Relaxed structures from a DFT study of these cases:
- the reaction O-H* + MoF6 → O-MoF5* + HF (with that O pulled off the surface in the product's settled form) on amorphous TiO2 with 4.1 OH per nm²
- the reaction MoF6 → MoF5* + F* on amorphous TiO2 with 4.1 OH per nm²
- MoF6 adsorbed on amorphous TiO2 with 4.1 OH per nm²

They can include metastable forms and reference structures, such as a clean host or a free molecule. Learned potentials proposed many of the starting structures, and made any amorphous part.

A slab (F6H6MoO75Ti36), relaxed in r2SCAN+rVV10 with the first 47 atoms held:
124
Lattice="13 0 0 -6.5 11.2583 0 0 0 30" pbc="T T F"
O 7.145 3.862 6
O -3.152 5.491 6.403
O 4.19 3.112 6.476
O 3.922 0.177 6.751
Ti 8.773 4.061 6.781
O -2.293 8.465 6.923
O 9.6 2.466 7.042
Ti 5.65 3.967 7.07
Ti -2.344 6.75 7.476
Ti 3.905 1.723 7.724
O 5.365 5.664 7.66
Ti -2.189 10.043 7.885
O -0.652 6.258 7.987
Ti 9.406 1.253 8.396
O 8.118 4.448 8.43
O 4.618 8.38 8.356
O 4.009 11.092 8.418
O 5.609 2.754 8.466
O 7.615 0.843 8.588
O 2.293 1.978 8.579
O -0.467 9.516 8.633
O -3.709 9.711 8.83
Ti 5.281 6.845 9.042
O 4.681 0.531 9.054
O -3.212 6.684 9.059
O 7.301 7.459 9.077
O 1.489 4.777 9.332
O 6.505 10.214 9.358
Ti 4.756 9.804 9.48
Ti 6.247 1.338 9.596
Ti 8.244 5.801 9.605
Ti 0.102 5.889 9.558
Ti -5.104 9.102 9.731
O 9.808 2.031 9.946
O 3.756 6.204 9.909
Ti 1.299 1.832 10.098
Ti 0.307 9.35 10.187
O 2.165 9.78 10.227
O -0.526 1.768 10.281
O 6.402 5.481 10.282
O 0.693 7.411 10.531
Ti 2.87 4.807 10.566
O -1.097 5.112 10.661
O 4.293 3.589 10.766
O 5.373 8.192 10.752
O -0.17 11.157 10.923
O 1.778 0.325 10.963
O 6.781 2.57 11.068
Ti 10.991 1.426 11.2
O 8.898 5.038 11.155
O 1.807 3.082 11.345
O -1.391 8.985 11.277
O 4.377 10.726 11.273
Ti 5.806 4.261 11.444
O -4.402 8.76 11.432
Ti -2.456 4.949 11.834
Ti 2.662 10.136 11.959
O 10.694 3.057 12.146
O 1.964 5.531 12.093
O 8.758 0.718 12.159
Ti 1.518 7.303 12.289
Ti -2.851 8.575 12.323
O 4.692 5.595 12.358
Ti 5.083 7.511 12.371
O 3.121 8.142 12.358
O 0.917 9.345 12.398
O -2.453 6.767 12.518
Ti -0.75 10.415 12.615
Ti 2.148 0.08 12.736
Ti 7.449 1.849 12.678
O -2.693 10.59 12.76
O 6.803 7.01 12.983
O 11.914 1.188 13.087
Ti 1.875 3.381 13.218
O 6.331 3.887 13.311
O 6.252 0.736 13.464
O 5.452 9.008 13.459
O 2.164 1.637 13.598
O -5.575 10.351 13.634
O -2.209 4.761 13.783
Ti -1.451 3.001 13.875
O 0.264 3.688 13.942
H 0.218 5.9 13.938
O 0.476 6.835 13.85
O -3.776 8.191 14.05
Ti 7.322 8.389 14.009
O -1.12 9.124 13.991
Ti 5.367 10.817 13.957
O 8.371 2.597 14.123
O 3.48 10.549 14.08
O 3.253 4.032 14.211
Ti 4.782 4.954 14.187
Ti -2.948 6.438 14.417
O 4.395 6.698 14.639
H 7.121 0.389 14.929
O 8.511 5.618 14.993
Ti 7.489 4.152 15.057
O 1.422 8.896 15.113
Ti -0.292 8.161 15.236
O 10.778 2.426 15.364
O -1.666 6.892 15.535
O 7.818 0.355 15.612
O 5.873 4.665 15.676
O 6.746 8.131 15.691
Ti 2.658 10.028 15.708
O 5.808 11.154 15.685
Ti 9.059 1.864 15.802
Ti 5.037 7.553 16.135
H 6.336 10.496 16.16
O 3.999 8.985 16.384
O 8.174 3.209 16.531
H -0.804 10.371 16.673
O 9.849 0.393 16.818
H 10.822 0.381 16.817
O -0.792 9.41 16.762
F 0.431 7.465 17.116
H 5.352 5.66 17.598
O 4.996 6.558 17.626
F 1.65 9.671 17.656
Mo 0.129 8.856 18.521
F -1.404 7.881 18.65
F -0.273 10.655 18.709
F 1.486 7.824 19.181
F -0.14 9.031 20.334

A slab (F6H6MoO75Ti36), relaxed in r2SCAN+rVV10 with the first 47 atoms held:
124
Lattice="13 0 0 -6.5 11.2583 0 0 0 30" pbc="T T F"
O 7.145 3.862 6
O -3.152 5.491 6.403
O 4.19 3.112 6.476
O 3.922 0.177 6.751
Ti 8.773 4.061 6.781
O -2.293 8.465 6.923
O 9.6 2.466 7.042
Ti 5.65 3.967 7.07
Ti -2.344 6.75 7.476
Ti 3.905 1.723 7.724
O 5.365 5.664 7.66
Ti -2.189 10.043 7.885
O -0.652 6.258 7.987
Ti 9.406 1.253 8.396
O 8.118 4.448 8.43
O 4.618 8.38 8.356
O 4.009 11.092 8.418
O 5.609 2.754 8.466
O 7.615 0.843 8.588
O 2.293 1.978 8.579
O -0.467 9.516 8.633
O -3.709 9.711 8.83
Ti 5.281 6.845 9.042
O 4.681 0.531 9.054
O -3.212 6.684 9.059
O 7.301 7.459 9.077
O 1.489 4.777 9.332
O 6.505 10.214 9.358
Ti 4.756 9.804 9.48
Ti 6.247 1.338 9.596
Ti 8.244 5.801 9.605
Ti 0.102 5.889 9.558
Ti -5.104 9.102 9.731
O 9.808 2.031 9.946
O 3.756 6.204 9.909
Ti 1.299 1.832 10.098
Ti 0.307 9.35 10.187
O 2.165 9.78 10.227
O -0.526 1.768 10.281
O 6.402 5.481 10.282
O 0.693 7.411 10.531
Ti 2.87 4.807 10.566
O -1.097 5.112 10.661
O 4.293 3.589 10.766
O 5.373 8.192 10.752
O -0.17 11.157 10.923
O 1.778 0.325 10.963
O 6.777 2.562 11.071
O 8.896 5.024 11.139
Ti 10.993 1.423 11.2
O -1.415 8.954 11.165
O 1.802 3.082 11.336
O 4.379 10.72 11.269
Ti 5.807 4.259 11.453
O -4.479 8.794 11.571
Ti -2.462 4.929 11.831
Ti 2.659 10.139 11.965
O 10.676 3.046 12.144
O 1.957 5.51 12.09
O 8.735 0.713 12.165
Ti 1.492 7.296 12.298
Ti -2.713 8.555 12.332
O 4.696 5.578 12.399
Ti 5.042 7.481 12.353
O 3.12 8.118 12.396
O 0.903 9.347 12.39
O -2.464 6.737 12.517
Ti -0.741 10.478 12.601
O -2.65 10.68 12.646
Ti 2.224 0.217 12.713
Ti 7.44 1.862 12.703
O 6.863 6.997 12.772
O 11.862 1.187 13.086
Ti 1.864 3.487 13.216
O 6.339 3.841 13.303
Ti 7.497 8.495 13.423
O 5.545 8.964 13.404
O 6.243 0.744 13.49
O -5.598 10.5 13.48
O 2.267 1.756 13.602
O -2.253 4.729 13.785
O 0.469 6.85 13.813
O -1.289 9.042 13.763
Ti -1.479 2.986 13.889
O 0.234 3.679 13.928
H 0.19 5.926 13.926
Ti 5.418 10.786 13.9
O -3.771 8.142 14.027
O 3.483 10.442 13.982
O 8.372 2.537 14.177
O 3.167 4.2 14.266
Ti 4.811 4.915 14.25
Ti -3.007 6.39 14.447
O 4.746 6.685 14.753
O 8.414 5.505 14.862
H 7.024 0.356 15.115
Ti 7.461 4.034 15.118
Ti -0.484 8.279 15.22
O 1.243 8.933 15.168
O 10.788 2.391 15.395
O -1.637 6.802 15.477
O 7.231 8.582 15.493
O 7.839 0.314 15.638
Ti 2.626 9.985 15.566
O 5.745 11.112 15.613
O 5.777 4.341 15.709
Ti 9.091 1.803 15.849
O 3.65 8.706 16.324
H 6.424 10.855 16.27
Ti 4.766 7.312 16.492
O 8.23 3.143 16.593
O -0.982 9.256 16.625
O 9.837 0.224 16.788
H 10.807 0.185 16.829
F -4.026 7.124 16.832
F 6.601 6.681 16.962
H -1.879 9.246 16.996
F -3.619 9.374 17.114
Mo 7.727 8.48 17.167
O 3.865 6.114 17.453
F -5.634 10.32 17.527
H 4.232 5.227 17.573
F 5.75 8.676 17.631
F 7.765 7.955 18.94

A slab (F6H6MoO75Ti36), relaxed in r2SCAN+rVV10 with the first 47 atoms held:
124
Lattice="13 0 0 -6.5 11.2583 0 0 0 30" pbc="T T F"
O 7.145 3.862 6
O -3.152 5.491 6.403
O 4.19 3.112 6.476
O 3.922 0.177 6.751
Ti 8.773 4.061 6.781
O -2.293 8.465 6.923
O 9.6 2.466 7.042
Ti 5.65 3.967 7.07
Ti -2.344 6.75 7.476
Ti 3.905 1.723 7.724
O 5.365 5.664 7.66
Ti -2.189 10.043 7.885
O -0.652 6.258 7.987
Ti 9.406 1.253 8.396
O 8.118 4.448 8.43
O 4.618 8.38 8.356
O 4.009 11.092 8.418
O 5.609 2.754 8.466
O 7.615 0.843 8.588
O 2.293 1.978 8.579
O -0.467 9.516 8.633
O -3.709 9.711 8.83
Ti 5.281 6.845 9.042
O 4.681 0.531 9.054
O -3.212 6.684 9.059
O 7.301 7.459 9.077
O 1.489 4.777 9.332
O 6.505 10.214 9.358
Ti 4.756 9.804 9.48
Ti 6.247 1.338 9.596
Ti 8.244 5.801 9.605
Ti 0.102 5.889 9.558
Ti -5.104 9.102 9.731
O 9.808 2.031 9.946
O 3.756 6.204 9.909
Ti 1.299 1.832 10.098
Ti 0.307 9.35 10.187
O 2.165 9.78 10.227
O -0.526 1.768 10.281
O 6.402 5.481 10.282
O 0.693 7.411 10.531
Ti 2.87 4.807 10.566
O -1.097 5.112 10.661
O 4.293 3.589 10.766
O 5.373 8.192 10.752
O -0.17 11.157 10.923
O 1.778 0.325 10.963
O 6.78 2.571 11.077
Ti 10.989 1.427 11.197
O 8.901 5.036 11.154
O 1.808 3.081 11.342
O -1.385 8.981 11.278
O 4.388 10.728 11.272
Ti 5.806 4.259 11.445
O -4.394 8.755 11.43
Ti -2.455 4.952 11.836
Ti 2.666 10.131 11.955
O 10.704 3.056 12.149
O 1.964 5.522 12.096
O 8.769 0.723 12.159
Ti 1.511 7.299 12.288
Ti -2.839 8.578 12.329
O 4.683 5.594 12.36
Ti 5.068 7.509 12.363
O 3.127 8.14 12.357
O 0.932 9.349 12.417
O -2.452 6.765 12.524
Ti -0.745 10.405 12.64
Ti 2.152 0.084 12.732
Ti 7.452 1.839 12.682
O -2.699 10.604 12.737
O 6.79 6.988 13.004
O 11.932 1.192 13.087
Ti 1.874 3.389 13.213
O 6.322 3.901 13.321
O 6.256 0.737 13.469
O 5.458 8.996 13.454
O 2.158 1.643 13.594
O -5.579 10.342 13.628
O -2.224 4.75 13.791
O 0.463 6.88 13.818
Ti -1.451 3.01 13.881
O 0.265 3.692 13.947
H 0.254 5.939 13.944
Ti 5.425 10.814 13.918
Ti 7.312 8.363 14.022
O -1.155 9.142 13.978
O 3.495 10.518 14.015
O 8.368 2.61 14.131
O -3.789 8.187 14.058
O 3.248 4.035 14.217
Ti 4.772 4.963 14.188
Ti -2.943 6.439 14.423
O 4.359 6.707 14.644
H 7.073 0.374 15.029
O 8.504 5.625 15.004
Ti 7.478 4.168 15.055
Ti -0.335 8.235 15.312
O 1.396 8.939 15.266
O 10.783 2.412 15.371
O 7.855 0.363 15.609
O -1.675 6.861 15.551
Ti 2.702 10.078 15.619
O 5.863 4.683 15.682
O 6.704 8.136 15.709
O 5.785 11.109 15.671
Ti 9.055 1.889 15.803
Ti 4.985 7.567 16.138
H 6.261 10.404 16.135
O 3.939 8.987 16.439
O 8.172 3.228 16.539
F 0.892 6.613 16.564
O 9.829 0.373 16.824
H 10.801 0.359 16.853
F -0.261 4.321 16.861
O -0.781 9.055 16.871
F 2.297 4.54 17.164
H -1.582 8.825 17.351
H 5.277 5.63 17.488
O 4.904 6.517 17.6
Mo 0.835 5.331 17.919
F -0.627 6.193 18.594
F 1.918 6.382 18.937
F 0.759 4.07 19.229

A slab (F6H6MoO75Ti36), relaxed in r2SCAN+rVV10 with the first 47 atoms held:
124
Lattice="13 0 0 -6.5 11.2583 0 0 0 30" pbc="T T F"
O 7.145 3.862 6
O -3.152 5.491 6.403
O 4.19 3.112 6.476
O 3.922 0.177 6.751
Ti 8.773 4.061 6.781
O -2.293 8.465 6.923
O 9.6 2.466 7.042
Ti 5.65 3.967 7.07
Ti -2.344 6.75 7.476
Ti 3.905 1.723 7.724
O 5.365 5.664 7.66
Ti -2.189 10.043 7.885
O -0.652 6.258 7.987
Ti 9.406 1.253 8.396
O 8.118 4.448 8.43
O 4.618 8.38 8.356
O 4.009 11.092 8.418
O 5.609 2.754 8.466
O 7.615 0.843 8.588
O 2.293 1.978 8.579
O -0.467 9.516 8.633
O -3.709 9.711 8.83
Ti 5.281 6.845 9.042
O 4.681 0.531 9.054
O -3.212 6.684 9.059
O 7.301 7.459 9.077
O 1.489 4.777 9.332
O 6.505 10.214 9.358
Ti 4.756 9.804 9.48
Ti 6.247 1.338 9.596
Ti 8.244 5.801 9.605
Ti 0.102 5.889 9.558
Ti -5.104 9.102 9.731
O 9.808 2.031 9.946
O 3.756 6.204 9.909
Ti 1.299 1.832 10.098
Ti 0.307 9.35 10.187
O 2.165 9.78 10.227
O -0.526 1.768 10.281
O 6.402 5.481 10.282
O 0.693 7.411 10.531
Ti 2.87 4.807 10.566
O -1.097 5.112 10.661
O 4.293 3.589 10.766
O 5.373 8.192 10.752
O -0.17 11.157 10.923
O 1.778 0.325 10.963
O 6.782 2.573 11.076
Ti 10.988 1.424 11.197
O 8.902 5.039 11.155
O 1.804 3.082 11.343
O -1.385 8.979 11.267
O 4.387 10.724 11.271
Ti 5.805 4.261 11.447
O -4.391 8.752 11.432
Ti -2.453 4.949 11.836
Ti 2.667 10.126 11.957
O 10.7 3.053 12.149
O 1.953 5.519 12.097
O 8.781 0.724 12.157
Ti 1.508 7.298 12.297
Ti -2.832 8.577 12.328
O 4.676 5.599 12.353
Ti 5.072 7.511 12.364
O 3.123 8.135 12.353
O 0.932 9.355 12.43
O -2.441 6.764 12.526
Ti -0.752 10.422 12.618
Ti 2.154 0.094 12.734
Ti 7.466 1.842 12.674
O -2.697 10.614 12.716
O 6.792 6.989 13.004
O 11.91 1.182 13.094
Ti 1.868 3.403 13.216
O 6.314 3.912 13.325
O 5.467 9.002 13.445
O 6.269 0.734 13.454
O 2.196 1.657 13.586
O -5.576 10.354 13.636
O -2.212 4.749 13.788
Ti -1.465 2.998 13.887
O 0.499 6.9 13.862
O -1.18 9.146 13.946
Ti 5.412 10.808 13.93
O 0.255 3.66 13.954
H 0.256 5.967 13.98
Ti 7.324 8.371 14.012
O 3.478 10.484 14.021
O 8.367 2.619 14.121
O -3.778 8.178 14.062
O 3.225 4.078 14.226
Ti 4.766 4.986 14.182
Ti -2.923 6.434 14.426
O 4.358 6.732 14.629
H 7.08 0.372 14.969
O 8.537 5.606 15.011
Ti 7.467 4.178 15.052
Ti -0.388 8.284 15.307
O 10.757 2.414 15.381
O 1.378 8.875 15.409
F 4.877 2.087 15.46
O -1.63 6.85 15.544
O 7.852 0.345 15.566
Ti 2.697 10.05 15.639
O 5.876 4.77 15.673
O 6.723 8.134 15.696
O 5.782 11.124 15.675
Ti 9.028 1.878 15.798
F -2.952 11.229 15.983
Ti 5.011 7.558 16.136
H 6.256 10.425 16.151
F 2.419 2.252 16.443
O 3.984 8.999 16.421
O 8.114 3.201 16.531
O 9.799 0.354 16.824
O -0.922 9.128 16.825
H 10.769 0.347 16.876
Mo 3.993 1.469 16.946
H -1.764 8.913 17.238
F 5.555 0.735 17.531
H 5.278 5.659 17.592
O 4.94 6.564 17.631
F 4.398 3.02 17.831
F 3.167 0.757 18.416

A slab (F6H6MoO75Ti36), relaxed in r2SCAN+rVV10 with the first 47 atoms held:
124
Lattice="13 0 0 -6.5 11.2583 0 0 0 30" pbc="T T F"
O 7.145 3.862 6
O -3.152 5.491 6.403
O 4.19 3.112 6.476
O 3.922 0.177 6.751
Ti 8.773 4.061 6.781
O -2.293 8.465 6.923
O 9.6 2.466 7.042
Ti 5.65 3.967 7.07
Ti -2.344 6.75 7.476
Ti 3.905 1.723 7.724
O 5.365 5.664 7.66
Ti -2.189 10.043 7.885
O -0.652 6.258 7.987
Ti 9.406 1.253 8.396
O 8.118 4.448 8.43
O 4.618 8.38 8.356
O 4.009 11.092 8.418
O 5.609 2.754 8.466
O 7.615 0.843 8.588
O 2.293 1.978 8.579
O -0.467 9.516 8.633
O -3.709 9.711 8.83
Ti 5.281 6.845 9.042
O 4.681 0.531 9.054
O -3.212 6.684 9.059
O 7.301 7.459 9.077
O 1.489 4.777 9.332
O 6.505 10.214 9.358
Ti 4.756 9.804 9.48
Ti 6.247 1.338 9.596
Ti 8.244 5.801 9.605
Ti 0.102 5.889 9.558
Ti -5.104 9.102 9.731
O 9.808 2.031 9.946
O 3.756 6.204 9.909
Ti 1.299 1.832 10.098
Ti 0.307 9.35 10.187
O 2.165 9.78 10.227
O -0.526 1.768 10.281
O 6.402 5.481 10.282
O 0.693 7.411 10.531
Ti 2.87 4.807 10.566
O -1.097 5.112 10.661
O 4.293 3.589 10.766
O 5.373 8.192 10.752
O -0.17 11.157 10.923
O 1.778 0.325 10.963
O 6.781 2.568 11.07
Ti 10.991 1.427 11.2
O 8.897 5.037 11.154
O 1.808 3.081 11.345
O -1.392 8.986 11.275
O 4.376 10.727 11.273
Ti 5.807 4.26 11.444
O -4.401 8.763 11.433
Ti -2.457 4.949 11.833
Ti 2.662 10.139 11.959
O 10.696 3.057 12.145
O 1.964 5.531 12.093
O 8.756 0.719 12.162
Ti 1.519 7.303 12.288
Ti -2.849 8.576 12.324
O 4.693 5.594 12.36
Ti 5.082 7.51 12.37
O 3.121 8.14 12.357
O 0.917 9.346 12.4
O -2.456 6.767 12.517
Ti -0.749 10.417 12.615
Ti 2.147 0.081 12.735
Ti 7.446 1.851 12.684
O -2.693 10.594 12.76
O 6.802 7.007 12.986
O 11.916 1.188 13.088
Ti 1.876 3.381 13.218
O 6.331 3.885 13.311
O 6.246 0.738 13.465
O 5.453 9.006 13.456
O 2.162 1.637 13.6
O -5.575 10.349 13.633
O -2.212 4.76 13.782
O 0.473 6.835 13.847
Ti -1.449 3.003 13.874
O 0.264 3.692 13.94
H 0.213 5.901 13.933
Ti 7.32 8.386 14.011
O -1.13 9.118 13.983
Ti 5.373 10.816 13.953
O 8.376 2.604 14.122
O -3.778 8.192 14.053
O 3.482 10.54 14.073
O 3.253 4.032 14.211
Ti 4.782 4.955 14.188
Ti -2.949 6.438 14.416
O 4.393 6.699 14.642
H 7.102 0.385 14.961
O 8.51 5.622 14.996
Ti 7.49 4.154 15.059
O 1.421 8.891 15.118
Ti -0.293 8.162 15.228
O 10.784 2.428 15.364
O -1.662 6.885 15.531
O 7.835 0.36 15.603
O 5.873 4.664 15.675
O 6.737 8.138 15.694
Ti 2.658 10.035 15.697
O 5.807 11.143 15.682
Ti 9.065 1.869 15.802
Ti 5.027 7.558 16.138
H 6.325 10.479 16.158
O 3.979 8.982 16.399
O 8.176 3.213 16.531
O -0.819 9.429 16.723
H -1.316 10.255 16.724
O 9.852 0.393 16.813
H 10.825 0.38 16.821
F 0.366 7.565 17.15
H 5.35 5.66 17.599
O 4.991 6.557 17.623
F 1.587 9.715 17.667
Mo 0.042 8.997 18.522
F -0.975 10.554 18.747
F -1.498 8.134 18.974
F 0.867 7.603 19.394
F 0.777 9.818 19.995

A slab (F6H6MoO75Ti36), relaxed in r2SCAN+rVV10 with the first 47 atoms held:
124
Lattice="13 0 0 -6.5 11.2583 0 0 0 30" pbc="T T F"
O 7.145 3.862 6
O -3.152 5.491 6.403
O 4.19 3.112 6.476
O 3.922 0.177 6.751
Ti 8.773 4.061 6.781
O -2.293 8.465 6.923
O 9.6 2.466 7.042
Ti 5.65 3.967 7.07
Ti -2.344 6.75 7.476
Ti 3.905 1.723 7.724
O 5.365 5.664 7.66
Ti -2.189 10.043 7.885
O -0.652 6.258 7.987
Ti 9.406 1.253 8.396
O 8.118 4.448 8.43
O 4.618 8.38 8.356
O 4.009 11.092 8.418
O 5.609 2.754 8.466
O 7.615 0.843 8.588
O 2.293 1.978 8.579
O -0.467 9.516 8.633
O -3.709 9.711 8.83
Ti 5.281 6.845 9.042
O 4.681 0.531 9.054
O -3.212 6.684 9.059
O 7.301 7.459 9.077
O 1.489 4.777 9.332
O 6.505 10.214 9.358
Ti 4.756 9.804 9.48
Ti 6.247 1.338 9.596
Ti 8.244 5.801 9.605
Ti 0.102 5.889 9.558
Ti -5.104 9.102 9.731
O 9.808 2.031 9.946
O 3.756 6.204 9.909
Ti 1.299 1.832 10.098
Ti 0.307 9.35 10.187
O 2.165 9.78 10.227
O -0.526 1.768 10.281
O 6.402 5.481 10.282
O 0.693 7.411 10.531
Ti 2.87 4.807 10.566
O -1.097 5.112 10.661
O 4.293 3.589 10.766
O 5.373 8.192 10.752
O -0.17 11.157 10.923
O 1.778 0.325 10.963
O 6.782 2.572 11.075
Ti 10.988 1.423 11.197
O 8.902 5.039 11.155
O 1.804 3.083 11.343
O -1.385 8.979 11.266
O 4.387 10.725 11.27
Ti 5.805 4.26 11.446
O -4.39 8.753 11.432
Ti -2.452 4.948 11.836
Ti 2.667 10.126 11.957
O 10.7 3.053 12.15
O 1.954 5.52 12.097
O 8.779 0.723 12.158
Ti 1.508 7.298 12.297
Ti -2.832 8.577 12.328
O 4.678 5.598 12.353
Ti 5.073 7.511 12.365
O 3.123 8.135 12.354
O 0.932 9.355 12.429
O -2.442 6.763 12.527
Ti -0.752 10.423 12.618
Ti 2.154 0.093 12.734
Ti 7.465 1.842 12.676
O -2.697 10.614 12.716
O 6.793 6.991 13.003
O 11.911 1.182 13.093
Ti 1.868 3.403 13.216
O 6.316 3.909 13.324
O 5.467 9.002 13.446
O 6.269 0.734 13.455
O 2.196 1.658 13.584
O -5.576 10.354 13.637
O -2.214 4.749 13.789
Ti -1.464 2.998 13.887
O 0.497 6.899 13.86
O -1.18 9.146 13.945
Ti 5.412 10.808 13.931
O 0.255 3.661 13.954
H 0.257 5.965 13.979
Ti 7.325 8.372 14.013
O 3.477 10.487 14.023
O 8.367 2.616 14.124
O -3.778 8.178 14.062
O 3.227 4.078 14.224
Ti 4.768 4.983 14.182
Ti -2.924 6.434 14.426
O 4.365 6.731 14.628
H 7.073 0.372 14.985
O 8.535 5.607 15.011
Ti 7.469 4.175 15.053
Ti -0.389 8.284 15.306
O 10.759 2.413 15.38
O 1.378 8.874 15.402
F 4.835 2.051 15.466
O -1.632 6.852 15.545
O 7.848 0.345 15.576
Ti 2.694 10.049 15.64
O 5.875 4.755 15.674
O 6.724 8.136 15.697
O 5.784 11.123 15.676
Ti 9.03 1.877 15.801
F -3.032 11.221 16.026
Ti 5.01 7.56 16.136
H 6.268 10.429 16.148
F 2.366 2.273 16.413
O 3.98 8.998 16.423
O 8.12 3.202 16.534
O 9.802 0.354 16.824
O -0.916 9.134 16.822
H 10.772 0.345 16.873
Mo 3.923 1.481 16.955
H -1.756 8.936 17.247
F 5.464 0.733 17.579
H 5.274 5.652 17.578
O 4.94 6.558 17.626
F 4.345 3.046 17.808
F 3.065 0.824 18.432

A slab (H6O75Ti36), relaxed in r2SCAN+rVV10 with the first 47 atoms held:
117
Lattice="13 0 0 -6.5 11.2583 0 0 0 30" pbc="T T F"
O 7.145 3.862 6
O -3.152 5.491 6.403
O 4.19 3.112 6.476
O 3.922 0.177 6.751
Ti 8.773 4.061 6.781
O -2.293 8.465 6.923
O 9.6 2.466 7.042
Ti 5.65 3.967 7.07
Ti -2.344 6.75 7.476
Ti 3.905 1.723 7.724
O 5.365 5.664 7.66
Ti -2.189 10.043 7.885
O -0.652 6.258 7.987
Ti 9.406 1.253 8.396
O 8.118 4.448 8.43
O 4.618 8.38 8.356
O 4.009 11.092 8.418
O 5.609 2.754 8.466
O 7.615 0.843 8.588
O 2.293 1.978 8.579
O -0.467 9.516 8.633
O -3.709 9.711 8.83
Ti 5.281 6.845 9.042
O 4.681 0.531 9.054
O -3.212 6.684 9.059
O 7.301 7.459 9.077
O 1.489 4.777 9.332
O 6.505 10.214 9.358
Ti 4.756 9.804 9.48
Ti 6.247 1.338 9.596
Ti 8.244 5.801 9.605
Ti 0.102 5.889 9.558
Ti -5.104 9.102 9.731
O 9.808 2.031 9.946
O 3.756 6.204 9.909
Ti 1.299 1.832 10.098
Ti 0.307 9.35 10.187
O 2.165 9.78 10.227
O -0.526 1.768 10.281
O 6.402 5.481 10.282
O 0.693 7.411 10.531
Ti 2.87 4.807 10.566
O -1.097 5.112 10.661
O 4.293 3.589 10.766
O 5.373 8.192 10.752
O -0.17 11.157 10.923
O 1.778 0.325 10.963
O 6.781 2.569 11.073
Ti 10.989 1.425 11.197
O 8.903 5.039 11.155
O 1.808 3.08 11.344
O -1.387 8.982 11.263
O 4.385 10.726 11.274
Ti 5.808 4.258 11.444
O -4.387 8.756 11.431
Ti -2.453 4.95 11.837
Ti 2.662 10.129 11.959
O 10.703 3.055 12.148
O 1.959 5.521 12.097
O 8.765 0.722 12.162
Ti 1.507 7.296 12.298
Ti -2.827 8.578 12.327
O 4.685 5.588 12.363
Ti 5.07 7.502 12.361
O 3.122 8.132 12.358
O 0.929 9.358 12.428
O -2.442 6.764 12.529
Ti -0.753 10.431 12.618
Ti 2.146 0.086 12.731
Ti 7.455 1.848 12.684
O -2.698 10.619 12.718
O 6.795 6.987 12.993
O 11.912 1.182 13.09
Ti 1.871 3.39 13.216
O 6.337 3.894 13.315
O 6.251 0.747 13.467
O 5.454 8.987 13.452
O 2.155 1.643 13.594
O -5.586 10.341 13.621
O -2.224 4.747 13.793
Ti -1.457 3 13.883
O 0.257 3.677 13.948
O 0.491 6.894 13.856
O -1.186 9.14 13.933
Ti 5.406 10.801 13.918
H 0.251 5.96 13.973
Ti 7.322 8.365 14.005
O 3.474 10.487 14.022
O 8.38 2.605 14.131
O -3.78 8.181 14.062
O 3.253 4.031 14.216
Ti 4.781 4.955 14.191
Ti -2.928 6.437 14.429
O 4.381 6.696 14.656
H 7.068 0.369 15.022
O 8.523 5.621 15.012
Ti 7.494 4.161 15.057
Ti -0.393 8.289 15.3
O 10.783 2.405 15.379
O 1.381 8.87 15.379
O -1.636 6.861 15.549
O 7.855 0.344 15.595
Ti 2.69 10.045 15.638
O 5.878 4.666 15.68
O 6.724 8.144 15.694
O 5.781 11.105 15.664
Ti 9.057 1.87 15.804
Ti 5.014 7.568 16.141
H 6.268 10.408 16.129
O 3.963 8.988 16.436
O 8.175 3.211 16.538
O 9.819 0.347 16.825
O -0.888 9.17 16.803
H 10.79 0.329 16.865
H -1.716 9.029 17.271
H 5.362 5.652 17.53
O 5 6.545 17.617
